Relaxed structures: CdSe/Zn0.5625Cd0.25Mg0.1875Te on ZnTe(110)

Each layer is strained to the substrate's lattice, and an alloy is one quasirandom cell.

Bulk Zn0.5625Cd0.25Mg0.1875Te, strained in its (110) plane (4 Cd, 3 Mg, 16 Te and 9 Zn atoms), relaxed in r2SCAN+rVV10:
32
Lattice="8.6083 0 0 0 12.174 0 0 0 9.0926" pbc="T T T"
Te 2.153 4.535 1.142
Te 6.45 10.795 1.14
Zn 0.032 0.08 1.169
Zn 4.277 0.083 1.168
Te 6.458 4.615 1.234
Zn 0.032 6.055 1.168
Zn 4.276 6.059 1.166
Te 2.168 10.714 1.252
Te 0.001 1.619 3.31
Te 4.303 1.606 3.297
Te 0.066 7.602 3.277
Zn 2.189 9.108 3.342
Zn 2.158 3.101 3.369
Zn 6.449 3.097 3.358
Te 4.238 7.489 3.397
Mg 6.425 9.16 3.354
Te 6.368 4.477 5.585
Zn 4.268 6.039 5.64
Cd 0.025 6.105 5.638
Te 2.156 10.49 5.569
Cd 0.039 0.105 5.662
Cd 4.274 0.105 5.652
Te 2.226 4.402 5.685
Te 6.46 10.567 5.69
Zn 2.154 3.095 8.007
Mg 6.43 3.129 8.005
Te 4.345 7.369 7.953
Cd 2.197 9.14 8.022
Mg 6.428 9.152 8.02
Te 0.061 1.54 8.066
Te 4.225 1.517 8.068
Te 8.579 7.483 8.074

A superlattice of the two layers (40 Cd, 6 Mg, 32 Se, 32 Te and 18 Zn atoms), relaxed in r2SCAN:
128
Lattice="8.6083 0 0 0 12.174 0 0 0 35.5712" pbc="T T T"
Se 2.152 4.424 1.014
Cd 4.277 5.995 1.096
Se 2.16 10.593 1.131
Se 6.445 10.597 1.132
Cd 0.007 12.128 1.128
Se 6.45 4.483 1.153
Cd 0.022 5.975 1.179
Cd 4.295 12.142 1.173
Cd 2.148 2.964 3.237
Se 0.002 1.426 3.327
Cd 6.461 2.957 3.314
Se 0.006 7.514 3.325
Se 4.296 7.506 3.271
Cd 6.454 9.039 3.279
Cd 2.153 9.053 3.285
Se 4.302 1.443 3.356
Se 2.152 4.467 5.43
Se 6.457 4.482 5.479
Cd 0.006 6.01 5.503
Cd 4.299 6.014 5.467
Se 2.153 10.548 5.474
Se 6.455 10.545 5.461
Cd 0 12.084 5.499
Cd 4.304 12.082 5.511
Cd 2.152 2.969 7.615
Cd 6.456 2.967 7.646
Cd 6.454 9.045 7.64
Se 0 1.428 7.665
Se 4.304 1.43 7.67
Se 0.002 7.514 7.674
Se 4.303 7.504 7.657
Cd 2.156 9.049 7.652
Se 2.153 4.464 9.806
Se 6.456 4.471 9.825
Cd 0.003 6.002 9.848
Cd 4.302 6.007 9.848
Se 2.153 10.558 9.827
Se 6.456 10.561 9.811
Cd 0.002 12.1 9.849
Cd 4.304 12.098 9.848
Se 0.001 1.422 12.032
Se 4.304 1.424 12.025
Cd 2.153 2.962 11.983
Cd 6.456 2.961 11.993
Se 0.001 7.507 12.021
Se 4.305 7.498 12.037
Cd 2.156 9.04 11.99
Cd 6.454 9.039 11.97
Se 6.457 10.542 14.147
Se 2.155 4.478 14.156
Se 6.456 4.47 14.167
Cd 4.308 6.013 14.244
Cd 8.607 6.005 14.206
Se 2.154 10.545 14.167
Cd 0 12.078 14.21
Cd 4.307 12.077 14.198
Cd 2.148 2.981 16.334
Cd 6.463 2.965 16.347
Cd 6.456 9.057 16.338
Se 0.011 1.422 16.388
Se 4.297 1.438 16.36
Se 0.005 7.517 16.386
Se 4.301 7.513 16.443
Cd 2.154 9.069 16.363
Zn 4.282 0.152 18.434
Zn 0.023 6.195 18.444
Zn 0.022 0.146 18.48
Te 6.46 4.72 18.537
Zn 4.283 6.191 18.513
Te 6.449 10.849 18.501
Te 2.15 4.674 18.57
Te 2.163 10.783 18.589
Te 4.305 1.693 20.578
Te 8.602 1.713 20.612
Te 0.06 7.703 20.595
Zn 2.158 3.189 20.749
Zn 6.445 3.206 20.669
Zn 2.196 9.199 20.698
Mg 6.42 9.252 20.733
Te 4.245 7.579 20.767
Te 6.372 4.558 22.915
Te 2.156 10.599 22.909
Cd 0.027 0.205 22.97
Cd 4.281 0.214 22.954
Zn 4.267 6.11 22.99
Cd 0.024 6.197 22.952
Te 2.221 4.482 23.057
Te 6.455 10.661 23.061
Mg 6.452 3.213 25.331
Te 4.336 7.459 25.287
Te 0.065 1.612 25.395
Te 4.243 1.603 25.393
Zn 2.158 3.164 25.376
Te 8.572 7.571 25.396
Cd 2.188 9.233 25.355
Mg 6.416 9.231 25.386
Zn 0.029 0.146 27.586
Zn 4.281 0.155 27.581
Te 2.15 4.622 27.585
Zn 0.029 6.144 27.587
Zn 4.278 6.138 27.579
Te 6.448 10.861 27.602
Te 6.461 4.696 27.658
Te 2.17 10.794 27.684
Te 0 1.697 29.716
Te 4.305 1.687 29.709
Te 0.065 7.701 29.694
Zn 2.158 3.176 29.808
Zn 6.452 3.172 29.788
Te 4.245 7.581 29.797
Zn 2.196 9.197 29.789
Mg 6.425 9.251 29.839
Te 6.372 4.547 32.026
Zn 4.271 6.105 32.001
Cd 0.021 6.188 32.038
Te 2.158 10.595 32.009
Cd 0.018 0.189 32.061
Cd 4.292 0.198 32.066
Te 2.223 4.48 32.126
Te 6.457 10.634 32.195
Te 4.35 7.465 34.282
Cd 2.188 9.208 34.448
Te 0.042 1.639 34.454
Te 4.256 1.613 34.48
Zn 2.159 3.161 34.465
Mg 6.441 3.262 34.497
Te 8.559 7.572 34.472
Mg 6.414 9.243 34.561
